Relaxed structures from a DFT study of a Ge dangling bond (backed by three Ge) near the interface of SiO2 on Ge(001)

They can include metastable forms and reference structures, such as a clean host or a free molecule. Learned potentials proposed many of the starting structures, and made any amorphous part.

A reaction's end (Ge96H5O71Si30, net moment 1 μB), relaxed in r2SCAN:
202
Lattice="11.3532 0 0 0 11.3532 0 -0.0758 -0.4005 28.642" pbc="T T T"
Ge 3.091 3.976 0.44
O 11.287 5.777 0.44
O 5.645 11.261 0.386
Ge 9.764 10.148 0.665
Ge 6.944 6.861 0.809
Ge 10.265 4.408 0.92
Ge 1.984 1.871 1.039
Ge 4.501 10.085 1.044
Ge 6.649 1.192 1.081
Ge 1.111 6.845 1.228
Ge 8.426 5.473 2.203
Ge 11.139 8.641 2.203
Ge 8.412 -0.03 2.322
Ge 0.054 2.734 2.294
Ge 5.66 8.362 2.295
Ge 2.877 0.009 2.366
Ge 5.464 2.831 2.437
Ge 2.734 5.444 2.387
Ge 9.819 7.041 3.61
Ge 1.35 9.887 3.648
Ge 9.911 1.349 3.69
Ge 7.077 4.105 3.736
Ge 4.22 6.928 3.68
Ge 7.087 9.789 3.734
Ge 4.246 1.317 3.894
Ge 1.348 4.108 3.863
Ge 5.662 5.554 5.135
Ge 11.253 5.625 5.109
Ge 2.767 8.398 5.058
Ge 11.317 11.267 5.13
Ge 8.511 2.726 5.165
Ge 8.479 8.379 5.16
Ge 5.675 11.191 5.201
Ge 2.781 2.706 5.265
Ge 1.355 7.006 6.537
Ge 4.182 9.783 6.546
Ge 9.905 9.822 6.549
Ge 1.345 1.296 6.618
Ge 7.087 1.296 6.579
Ge 4.236 4.156 6.588
Ge 9.885 4.193 6.569
Ge 7.042 6.982 6.571
Ge 5.648 2.718 7.994
Ge 11.3 2.761 7.984
Ge 2.787 5.579 7.967
Ge 8.457 5.573 7.999
Ge 5.611 8.384 7.97
Ge 11.312 8.414 7.993
Ge 2.778 11.212 7.986
Ge 8.49 11.226 7.987
Ge 4.211 1.281 9.394
Ge 9.894 1.327 9.378
Ge 1.385 4.15 9.408
Ge 7.059 4.142 9.419
Ge 4.208 6.979 9.4
Ge 9.882 6.986 9.419
Ge 1.365 9.827 9.429
Ge 7.032 9.806 9.379
Ge 5.624 -0.142 10.813
Ge 11.296 -0.065 10.814
Ge 2.797 2.699 10.82
Ge 8.479 2.704 10.811
Ge 5.622 5.553 10.819
Ge 11.317 5.56 10.828
Ge 2.808 8.407 10.809
Ge 8.44 8.412 10.823
Ge 7.062 1.267 12.21
Ge 4.231 4.106 12.229
Ge 9.911 4.093 12.23
Ge 1.398 7.004 12.212
Ge 9.836 9.897 12.203
Ge 1.369 1.305 12.279
Ge 7.017 6.988 12.251
Ge 4.205 9.81 12.263
Ge 11.312 8.51 13.521
Ge 5.668 2.658 13.624
Ge 2.817 5.545 13.604
Ge 8.463 5.519 13.578
Ge 2.763 -0.152 13.695
Ge 8.42 -0.104 13.723
Ge 11.306 2.701 13.73
Ge 5.587 8.389 13.717
Ge 9.935 7.002 14.822
Ge 7.096 4.075 15.018
Ge 4.202 1.283 15.058
Ge 1.355 4.229 15.079
Ge 4.15 6.963 15.125
Ge 1.356 9.773 15.134
Ge 9.86 1.286 15.184
Ge 6.988 9.8 15.162
Ge 0.388 6.192 16.217
Ge 3.062 3.019 16.313
Ge 5.502 5.314 16.35
Ge 8.711 8.472 16.284
Ge 2.244 7.863 16.375
Ge 8.806 3.076 16.456
Ge 11.027 10.927 16.531
Ge 5.544 -0.107 16.552
H 9.883 4.146 16.62
O 4.235 4.211 16.92
O 9.978 9.546 16.853
O 6.654 0.988 17.39
O 2.455 2.328 17.84
O 6.489 5.69 17.79
O 10.861 6.05 17.767
O 8.283 7.672 17.79
H 2.534 8.192 17.837
O 4.6 10.44 17.849
O 5.708 8.095 18.141
O 11.295 0.004 18.24
O 8.383 2.721 18.151
Si 6.949 7.091 18.47
Si 7.054 1.94 18.639
O 1.275 4.502 18.732
Si 5.173 9.387 18.949
O 5.88 2.974 19
Si 2.218 3.262 19.134
Si 0.154 5.575 19.17
O 8.952 10.585 19.354
Si 10.557 10.731 19.547
O 3.566 3.91 19.711
O 6.412 10.002 19.758
O 0.833 6.859 19.89
O 11.074 9.238 19.886
O 7.29 1.105 19.996
O 4.061 8.888 19.991
O 10.4 4.888 20.108
O 7.275 7.019 20.073
Si 5.086 3.734 20.16
Si 7.642 10.904 20.234
O 1.579 2.399 20.343
O 5.608 5.213 20.458
O 10.853 0.346 20.808
Si 0.505 8.173 20.775
O 9.559 2.613 21.221
Si 6.888 5.869 21.159
Si 9.58 4.228 21.325
O 8.074 4.783 21.277
O 1.862 8.872 21.321
Si 3.402 8.392 21.374
O 3.378 6.766 21.49
O 5.161 2.978 21.592
O 1.679 4.538 21.839
O 7.878 10.634 21.802
Si 10.447 1.44 21.918
Si 1.62 2.891 21.892
O 11.06 7.657 22.095
Si 2.673 5.679 22.476
O 0.373 2.162 22.591
O 4.18 9.073 22.62
O 2.904 2.411 22.73
O 10.312 4.599 22.726
O 6.483 6.37 22.656
Si 4.267 3.26 22.915
O 9.665 0.682 23.117
Si 8.182 0.059 23.188
O 3.873 4.82 23.16
O 7.163 1.293 23.408
O 1.764 6.558 23.489
O 4.85 0.126 23.608
Si 0.362 7.386 23.559
Si 4.343 9.986 23.949
O 8.324 5.328 24.146
O 5.085 2.708 24.173
Si 9.913 5.139 24.191
Si 7.064 6.311 24.178
O 0.625 8.825 24.228
Si 5.794 1.263 24.26
O 7.964 10.364 24.397
O 10.675 6.539 24.451
O 7.554 7.796 24.549
O 2.905 10.147 24.652
O 5.49 9.355 24.916
Si 7.092 9.222 25.138
Si 1.606 9.471 25.32
O 10.235 4.131 25.417
O 6.13 5.733 25.394
O 6.112 1.004 25.833
O 8.327 2.436 26.094
O 0.746 10.542 26.186
O 2.15 8.29 26.288
Si 9.222 3.695 26.605
H 9.69 7.987 26.662
O 7.483 9.249 26.719
Si 6.9 2.059 26.78
O 6.029 3.444 26.842
Si 6.546 4.986 26.794
O 8.176 4.919 26.934
Si 8.647 8.5 27.578
Si 0.741 10.843 27.782
Si 2.408 8.376 27.876
O 1.606 0.824 28.036
O 9.976 3.278 27.963
H 2.045 4.085 28.01
O 5.939 5.754 28.096
O 7.226 1.494 28.244
O 3.908 8.879 28.19
O 10.671 -0.318 28.521
H 4.405 3.426 28.506
O 2.082 6.949 28.524
O 8.097 7.349 28.548
O 1.398 9.514 28.492

A reaction's end (Ge96H5O71Si30, net moment 1 μB), relaxed in r2SCAN:
202
Lattice="11.3532 0 0 0 11.3532 0 -0.0758 -0.4005 28.642" pbc="T T T"
O 11.338 5.716 0.42
O 5.677 11.197 0.414
Ge 3.804 3.853 0.592
Ge 9.841 10.129 0.635
Ge 6.934 6.858 0.816
Ge 10.301 4.366 0.904
Ge 2.143 1.951 1.019
Ge 6.673 1.15 1.085
Ge 4.509 10.048 1.067
Ge 1.187 6.768 1.193
Ge 8.436 5.45 2.178
Ge 11.189 8.58 2.165
Ge 0.121 2.7 2.27
Ge 5.364 2.815 2.306
Ge 5.644 8.321 2.342
Ge 8.45 11.287 2.287
Ge 2.844 -0.018 2.35
Ge 2.811 5.37 2.367
Ge 9.921 1.344 3.65
Ge 7.005 4.084 3.64
Ge 9.822 7.027 3.576
Ge 1.347 9.858 3.637
Ge 4.167 6.918 3.702
Ge 7.101 9.777 3.71
Ge 4.239 1.29 3.849
Ge 1.349 4.125 3.839
Ge 8.461 2.72 5.091
Ge 5.641 5.537 5.114
Ge 11.234 5.614 5.099
Ge 2.749 8.398 5.08
Ge 8.483 8.364 5.146
Ge 11.31 11.258 5.109
Ge 2.782 2.7 5.233
Ge 5.669 11.186 5.172
Ge 7.08 1.286 6.548
Ge 9.845 4.174 6.52
Ge 1.339 6.99 6.53
Ge 7.037 6.959 6.541
Ge 4.182 9.785 6.531
Ge 9.905 9.811 6.53
Ge 1.346 1.288 6.586
Ge 4.229 4.138 6.57
Ge 11.278 2.751 7.946
Ge 5.606 8.371 7.949
Ge 5.644 2.702 7.981
Ge 2.778 5.563 7.957
Ge 8.445 5.557 7.985
Ge 11.303 8.403 7.991
Ge 2.776 11.211 7.976
Ge 8.483 11.218 7.969
Ge 4.203 1.276 9.383
Ge 9.887 1.317 9.357
Ge 1.366 4.134 9.381
Ge 7.048 4.132 9.404
Ge 4.202 6.968 9.379
Ge 9.87 6.974 9.404
Ge 1.361 9.822 9.414
Ge 7.025 9.796 9.357
Ge 5.618 -0.151 10.803
Ge 11.289 -0.071 10.803
Ge 2.782 2.693 10.809
Ge 8.473 2.696 10.799
Ge 5.612 5.545 10.809
Ge 11.308 5.55 10.815
Ge 2.804 8.399 10.796
Ge 8.43 8.405 10.812
Ge 7.056 1.26 12.196
Ge 4.217 4.1 12.216
Ge 9.905 4.087 12.218
Ge 1.391 6.996 12.195
Ge 7.008 6.982 12.238
Ge 9.828 9.89 12.189
Ge 1.361 1.298 12.268
Ge 4.198 9.803 12.251
Ge 11.305 8.503 13.51
Ge 5.658 2.652 13.614
Ge 2.809 5.54 13.598
Ge 8.455 5.514 13.568
Ge 2.757 -0.157 13.687
Ge 8.415 -0.108 13.715
Ge 11.3 2.697 13.724
Ge 5.581 8.385 13.71
Ge 9.929 6.996 14.812
Ge 7.088 4.07 15.006
Ge 4.193 1.279 15.05
Ge 1.347 4.227 15.072
Ge 4.143 6.959 15.116
Ge 1.349 9.767 15.123
Ge 9.854 1.282 15.176
Ge 6.982 9.798 15.151
Ge 0.38 6.191 16.214
Ge 3.054 3.019 16.31
Ge 5.498 5.312 16.342
Ge 8.706 8.469 16.275
Ge 8.8 3.075 16.448
Ge 2.24 7.861 16.369
Ge 5.543 -0.105 16.545
Ge 11.024 10.923 16.525
H 9.878 4.146 16.607
O 9.97 9.547 16.844
O 4.23 4.209 16.909
O 6.65 0.998 17.375
O 2.444 2.338 17.839
O 6.486 5.692 17.78
O 10.857 6.061 17.765
O 8.28 7.67 17.78
H 2.531 8.191 17.83
O 4.602 10.445 17.842
O 8.38 2.725 18.142
O 5.706 8.097 18.131
O 11.302 -0.001 18.231
Si 6.945 7.092 18.462
Si 7.048 1.947 18.629
O 1.278 4.523 18.726
Si 5.177 9.391 18.941
O 5.875 2.983 18.985
Si 2.213 3.277 19.132
Si 0.151 5.589 19.17
O 8.957 10.606 19.346
Si 10.562 10.742 19.546
O 3.566 3.92 19.704
O 6.422 10.003 19.743
O 0.824 6.873 19.894
O 11.069 9.249 19.895
O 7.279 1.111 19.985
O 4.063 8.898 19.983
O 10.4 4.893 20.103
O 7.275 7.024 20.064
Si 5.085 3.742 20.151
Si 7.643 10.914 20.226
O 1.57 2.423 20.342
O 5.609 5.221 20.446
O 10.864 0.366 20.798
Si 0.506 8.188 20.784
O 9.559 2.621 21.22
Si 6.888 5.875 21.152
Si 9.58 4.236 21.323
O 8.073 4.79 21.27
O 1.868 8.888 21.317
Si 3.408 8.404 21.368
O 3.38 6.778 21.48
O 5.165 2.986 21.581
O 1.678 4.557 21.843
O 7.879 10.647 21.794
Si 10.453 1.451 21.915
Si 1.619 2.91 21.893
O 11.071 7.677 22.111
Si 2.68 5.695 22.475
O 0.375 2.177 22.592
O 6.481 6.375 22.648
O 4.194 9.083 22.61
O 2.908 2.426 22.719
O 10.314 4.613 22.721
Si 4.272 3.272 22.906
O 9.675 0.683 23.109
O 3.885 4.835 23.146
Si 8.187 0.069 23.181
O 7.176 1.308 23.404
O 1.783 6.584 23.49
O 4.866 0.142 23.579
Si 0.376 7.402 23.575
Si 4.352 10.007 23.933
O 8.332 5.352 24.137
Si 5.801 1.277 24.247
O 5.095 2.723 24.161
Si 9.918 5.149 24.188
Si 7.06 6.318 24.172
O 0.629 8.839 24.254
O 7.968 10.371 24.385
O 10.694 6.54 24.457
O 7.536 7.807 24.543
O 2.907 10.181 24.617
O 5.49 9.383 24.915
Si 7.092 9.237 25.134
Si 1.632 9.497 25.322
O 10.225 4.129 25.407
O 6.13 5.724 25.381
H 1.789 3.683 25.635
H 2.324 4.198 25.659
O 6.101 1.011 25.821
O 8.308 2.443 26.086
O 0.794 10.567 26.209
O 2.213 8.318 26.269
Si 9.21 3.694 26.596
H 9.628 7.879 26.656
O 7.5 9.265 26.709
Si 6.885 2.059 26.781
Si 6.542 4.987 26.788
O 6.024 3.449 26.858
O 8.175 4.927 26.932
Si 8.649 8.501 27.574
Si 0.823 10.869 27.808
O 9.964 3.258 27.947
Si 2.448 8.358 27.862
O 1.697 0.845 28.047
O 5.949 5.785 28.076
O 7.214 1.465 28.231
O 3.954 8.815 28.215
O 2.078 6.92 28.455
O 1.465 9.515 28.489
O 10.754 -0.304 28.557
O 8.056 7.454 28.636

A reaction's end (Ge96H5O71Si30, net moment 1 μB), relaxed in r2SCAN:
202
Lattice="11.3532 0 0 0 11.3532 0 -0.0758 -0.4005 28.642" pbc="T T T"
O 0.025 5.704 0.408
O 5.697 11.183 0.419
Ge 3.9 3.149 0.459
Ge 9.807 10.066 0.667
Ge 6.913 6.853 0.822
Ge 10.29 4.398 0.903
Ge 6.741 1.097 1.09
Ge 1.953 1.818 1.052
Ge 4.505 10.047 1.061
Ge 1.206 6.771 1.187
Ge 8.438 5.479 2.17
Ge 11.194 8.562 2.177
Ge 5.453 2.75 2.326
Ge 0.081 2.77 2.31
Ge 5.644 8.342 2.34
Ge 8.476 11.255 2.32
Ge 2.829 11.297 2.354
Ge 2.801 5.503 2.502
Ge 9.828 7.027 3.6
Ge 9.921 1.347 3.674
Ge 7.008 4.138 3.655
Ge 1.333 9.85 3.666
Ge 7.096 9.779 3.739
Ge 4.209 1.291 3.849
Ge 4.197 6.998 3.795
Ge 1.375 4.13 3.883
Ge 8.449 2.733 5.09
Ge 5.648 5.567 5.149
Ge 11.24 5.63 5.119
Ge 2.743 8.449 5.139
Ge 11.31 11.267 5.126
Ge 8.486 8.371 5.156
Ge 5.663 11.209 5.171
Ge 2.788 2.697 5.258
Ge 9.842 4.181 6.533
Ge 9.905 9.818 6.549
Ge 1.346 1.291 6.613
Ge 7.077 1.299 6.56
Ge 4.235 4.148 6.591
Ge 1.344 7.003 6.559
Ge 7.054 6.976 6.575
Ge 4.187 9.828 6.572
Ge 5.649 2.715 7.993
Ge 11.275 2.758 7.954
Ge 2.783 5.571 7.969
Ge 8.454 5.567 8.003
Ge 5.611 8.39 7.96
Ge 11.303 8.416 8.006
Ge 2.777 11.236 8.008
Ge 8.482 11.228 7.971
Ge 4.21 1.295 9.409
Ge 9.887 1.323 9.368
Ge 1.365 4.144 9.394
Ge 7.056 4.139 9.421
Ge 4.206 6.981 9.391
Ge 9.877 6.983 9.425
Ge 1.365 9.829 9.433
Ge 7.03 9.809 9.374
Ge 5.622 -0.142 10.813
Ge 11.29 -0.063 10.81
Ge 2.783 2.708 10.82
Ge 8.477 2.7 10.808
Ge 5.617 5.556 10.815
Ge 11.314 5.557 10.827
Ge 2.808 8.405 10.807
Ge 8.433 8.414 10.821
Ge 7.061 1.266 12.209
Ge 4.221 4.113 12.226
Ge 9.909 4.09 12.228
Ge 1.397 7.002 12.21
Ge 7.012 6.988 12.249
Ge 9.833 9.896 12.2
Ge 1.364 1.305 12.277
Ge 4.204 9.808 12.262
Ge 11.307 8.507 13.517
Ge 5.661 2.659 13.617
Ge 2.815 5.548 13.608
Ge 8.46 5.519 13.573
Ge 2.76 -0.153 13.69
Ge 8.418 -0.106 13.722
Ge 11.303 2.7 13.731
Ge 5.584 8.388 13.718
Ge 9.932 6.999 14.82
Ge 7.091 4.075 15.012
Ge 4.2 1.281 15.053
Ge 1.354 4.227 15.08
Ge 4.148 6.964 15.13
Ge 1.353 9.77 15.128
Ge 9.858 1.283 15.183
Ge 6.988 9.797 15.161
Ge 0.385 6.189 16.217
Ge 3.061 3.016 16.312
Ge 8.709 8.467 16.285
Ge 8.802 3.076 16.449
Ge 5.502 5.313 16.35
Ge 2.24 7.864 16.376
Ge 5.544 -0.109 16.547
Ge 11.026 10.922 16.526
H 9.879 4.147 16.612
O 9.98 9.54 16.85
O 4.235 4.208 16.915
O 6.651 0.989 17.385
O 2.461 2.323 17.84
O 6.49 5.685 17.792
O 10.86 6.043 17.767
O 8.282 7.669 17.794
H 2.525 8.2 17.837
O 4.602 10.435 17.841
O 8.38 2.724 18.145
O 5.707 8.087 18.143
O 11.303 -0.005 18.234
Si 6.949 7.085 18.474
Si 7.053 1.941 18.633
O 1.263 4.486 18.737
Si 5.176 9.385 18.944
O 5.877 2.973 18.996
Si 2.223 3.256 19.135
Si 0.152 5.569 19.171
O 8.959 10.588 19.346
Si 10.563 10.727 19.542
O 3.568 3.923 19.7
O 6.418 10.001 19.746
O 0.838 6.853 19.884
O 11.075 9.233 19.884
O 7.292 1.105 19.989
O 4.063 8.892 19.989
O 10.395 4.894 20.114
O 7.276 7.013 20.078
Si 5.083 3.733 20.157
Si 7.646 10.905 20.224
O 1.604 2.387 20.349
O 5.611 5.208 20.465
O 10.861 0.346 20.799
Si 0.508 8.167 20.771
O 9.566 2.61 21.219
Si 6.89 5.864 21.166
Si 9.581 4.225 21.33
O 8.074 4.777 21.287
O 1.864 8.868 21.317
Si 3.406 8.392 21.371
O 3.385 6.766 21.486
O 5.15 2.966 21.584
O 1.688 4.532 21.835
O 7.881 10.634 21.793
Si 10.454 1.436 21.913
Si 1.63 2.885 21.896
O 11.065 7.647 22.091
Si 2.682 5.675 22.471
O 0.378 2.158 22.588
O 4.183 9.076 22.616
O 10.314 4.594 22.732
O 6.484 6.364 22.664
O 2.905 2.412 22.751
Si 4.273 3.257 22.917
O 9.675 0.672 23.109
Si 8.189 0.056 23.179
O 3.884 4.82 23.155
O 7.178 1.296 23.403
O 1.771 6.55 23.484
O 4.865 0.134 23.592
Si 0.37 7.378 23.554
Si 4.348 9.998 23.938
O 5.103 2.713 24.17
Si 9.917 5.138 24.195
O 8.33 5.332 24.154
Si 7.061 6.303 24.189
O 0.64 8.819 24.215
Si 5.809 1.266 24.253
O 7.966 10.357 24.382
O 10.684 6.535 24.452
O 7.537 7.792 24.564
O 2.905 10.175 24.63
O 5.488 9.369 24.916
Si 7.089 9.229 25.137
Si 1.623 9.47 25.302
O 10.236 4.129 25.421
O 6.133 5.712 25.403
O 6.12 0.996 25.826
O 8.327 2.429 26.093
O 0.747 10.52 26.178
O 2.2 8.295 26.256
Si 9.221 3.686 26.606
H 9.644 7.92 26.653
O 7.493 9.272 26.714
Si 6.908 2.037 26.79
Si 6.548 4.97 26.807
O 6.043 3.426 26.873
O 8.18 4.912 26.947
Si 8.631 8.484 27.572
Si 2.442 8.351 27.848
Si 0.744 10.808 27.775
O 1.576 0.806 28.034
H 4.345 1.779 28.033
O 9.973 3.254 27.961
O 5.927 5.732 28.106
O 7.249 1.442 28.239
O 3.937 8.846 28.195
O 10.681 -0.373 28.528
H 3.587 4.122 28.506
O 2.111 6.908 28.457
O 1.424 9.481 28.469
O 8.033 7.373 28.556

A reaction's end (Ge96H3O71Si30, net moment 1 μB), relaxed in r2SCAN:
200
Lattice="11.3532 0 0 0 11.3532 0 -0.0758 -0.4005 28.642" pbc="T T T"
O 11.345 5.695 0.374
O 5.65 11.214 0.383
Ge 9.825 10.115 0.637
Ge 6.932 6.861 0.808
Ge 10.275 4.378 0.885
Ge 3.691 3.728 0.977
Ge 4.513 10.04 1.05
Ge 6.697 1.118 1.065
Ge 2.03 1.855 1.075
Ge 1.142 6.796 1.152
Ge 8.437 5.465 2.163
Ge 11.172 8.582 2.153
Ge 0.068 2.73 2.275
Ge 5.663 8.338 2.322
Ge 8.447 11.276 2.279
Ge 5.46 2.748 2.366
Ge 2.739 5.481 2.42
Ge 2.857 11.291 2.358
Ge 9.825 7.023 3.583
Ge 1.336 9.84 3.644
Ge 9.912 1.329 3.657
Ge 7.037 4.11 3.668
Ge 4.204 6.947 3.721
Ge 7.109 9.774 3.723
Ge 4.224 1.264 3.876
Ge 1.343 4.102 3.86
Ge 8.472 2.716 5.096
Ge 5.649 5.541 5.121
Ge 11.24 5.618 5.098
Ge 2.751 8.399 5.083
Ge 8.489 8.36 5.139
Ge 11.307 11.248 5.103
Ge 2.787 2.692 5.238
Ge 5.68 11.179 5.176
Ge 9.853 4.171 6.527
Ge 1.345 6.988 6.537
Ge 7.044 6.965 6.55
Ge 4.183 9.786 6.539
Ge 9.905 9.806 6.536
Ge 1.341 1.28 6.588
Ge 7.084 1.286 6.556
Ge 4.233 4.138 6.575
Ge 11.282 2.747 7.943
Ge 5.608 8.372 7.947
Ge 5.646 2.703 7.977
Ge 2.781 5.56 7.953
Ge 8.449 5.557 7.98
Ge 11.305 8.402 7.985
Ge 2.774 11.211 7.972
Ge 8.485 11.215 7.963
Ge 4.205 1.275 9.382
Ge 9.887 1.314 9.356
Ge 1.368 4.132 9.382
Ge 7.052 4.13 9.404
Ge 4.203 6.968 9.38
Ge 9.874 6.972 9.404
Ge 1.362 9.819 9.414
Ge 7.026 9.796 9.359
Ge 11.29 -0.074 10.795
Ge 2.783 2.69 10.801
Ge 8.473 2.692 10.793
Ge 5.615 5.545 10.802
Ge 11.309 5.547 10.81
Ge 2.804 8.397 10.791
Ge 8.431 8.402 10.804
Ge 5.617 11.2 10.796
Ge 7.053 1.259 12.193
Ge 4.217 4.099 12.21
Ge 9.903 4.083 12.214
Ge 1.39 6.994 12.193
Ge 7.009 6.98 12.236
Ge 4.199 9.801 12.248
Ge 9.828 9.887 12.184
Ge 1.36 1.295 12.263
Ge 11.302 8.5 13.504
Ge 5.656 2.652 13.606
Ge 2.808 5.539 13.59
Ge 8.455 5.511 13.561
Ge 2.754 -0.161 13.678
Ge 8.412 -0.113 13.705
Ge 11.298 2.693 13.717
Ge 5.58 8.382 13.704
Ge 9.925 6.995 14.809
Ge 4.188 1.278 15.041
Ge 7.085 4.07 15.002
Ge 1.345 4.224 15.066
Ge 4.142 6.956 15.112
Ge 1.347 9.764 15.118
Ge 6.98 9.796 15.149
Ge 9.851 1.276 15.168
Ge 0.375 6.187 16.208
Ge 3.05 3.016 16.302
Ge 5.495 5.31 16.338
Ge 8.7 8.464 16.274
Ge 8.795 3.069 16.438
Ge 2.235 7.855 16.362
Ge 5.534 -0.107 16.535
Ge 11.018 10.917 16.515
H 9.875 4.138 16.599
O 9.971 9.536 16.841
O 4.228 4.204 16.902
O 6.633 0.998 17.374
O 2.439 2.335 17.832
O 6.476 5.688 17.782
O 10.849 6.056 17.76
O 8.271 7.668 17.782
H 2.525 8.186 17.823
O 4.589 10.439 17.828
O 8.371 2.722 18.134
O 5.696 8.093 18.128
O 11.289 -0.001 18.222
Si 6.935 7.09 18.462
Si 7.038 1.948 18.623
O 1.255 4.508 18.731
Si 5.162 9.389 18.931
O 5.87 2.987 18.988
Si 2.206 3.271 19.125
Si 0.136 5.584 19.167
O 8.942 10.598 19.335
Si 10.546 10.739 19.533
O 3.555 3.929 19.689
O 6.402 10.006 19.737
O 0.812 6.867 19.89
O 11.057 9.248 19.887
O 7.272 1.111 19.979
O 4.047 8.895 19.973
Si 5.071 3.745 20.146
O 10.38 4.899 20.105
O 7.259 7.024 20.068
Si 7.629 10.911 20.215
O 1.581 2.408 20.341
O 5.593 5.222 20.455
O 10.843 0.365 20.785
Si 0.491 8.185 20.775
O 9.542 2.623 21.216
Si 6.871 5.877 21.158
Si 9.563 4.238 21.323
O 8.056 4.791 21.278
O 1.853 8.884 21.313
Si 3.393 8.402 21.359
O 3.364 6.776 21.478
O 5.136 2.982 21.575
O 1.665 4.55 21.834
O 7.864 10.643 21.784
Si 10.435 1.449 21.904
Si 1.609 2.903 21.888
O 11.051 7.678 22.102
Si 2.661 5.692 22.469
O 0.358 2.173 22.579
O 4.182 9.082 22.599
O 2.888 2.427 22.737
O 10.294 4.61 22.725
O 6.462 6.373 22.657
Si 4.254 3.273 22.906
O 9.66 0.678 23.099
O 3.864 4.834 23.149
Si 8.174 0.062 23.171
O 7.165 1.302 23.401
O 1.757 6.575 23.483
O 4.85 0.146 23.567
Si 0.353 7.4 23.565
Si 4.338 10.009 23.919
O 8.309 5.346 24.148
Si 5.787 1.276 24.239
O 5.087 2.726 24.156
Si 9.896 5.15 24.19
Si 7.033 6.308 24.184
O 0.612 8.836 24.246
O 7.954 10.36 24.373
O 10.668 6.544 24.451
O 7.506 7.795 24.567
O 2.891 10.184 24.6
O 5.472 9.39 24.909
Si 7.072 9.239 25.132
Si 1.62 9.496 25.306
O 10.205 4.138 25.416
O 6.103 5.707 25.393
O 6.078 1.007 25.816
O 8.274 2.45 26.069
O 0.787 10.569 26.198
O 2.206 8.319 26.253
Si 9.183 3.691 26.593
H 9.632 7.926 26.629
O 7.484 9.284 26.708
Si 6.861 2.053 26.777
Si 6.508 4.973 26.804
O 5.984 3.434 26.887
O 8.142 4.914 26.945
Si 8.638 8.507 27.557
Si 2.446 8.355 27.844
Si 0.808 10.856 27.797
O 9.933 3.24 27.944
O 1.679 0.839 28.057
O 5.915 5.762 28.1
O 7.217 1.456 28.22
O 3.951 8.811 28.199
O 2.08 6.914 28.438
O 1.46 9.508 28.476
O 10.743 -0.319 28.552
O 8.052 7.41 28.57
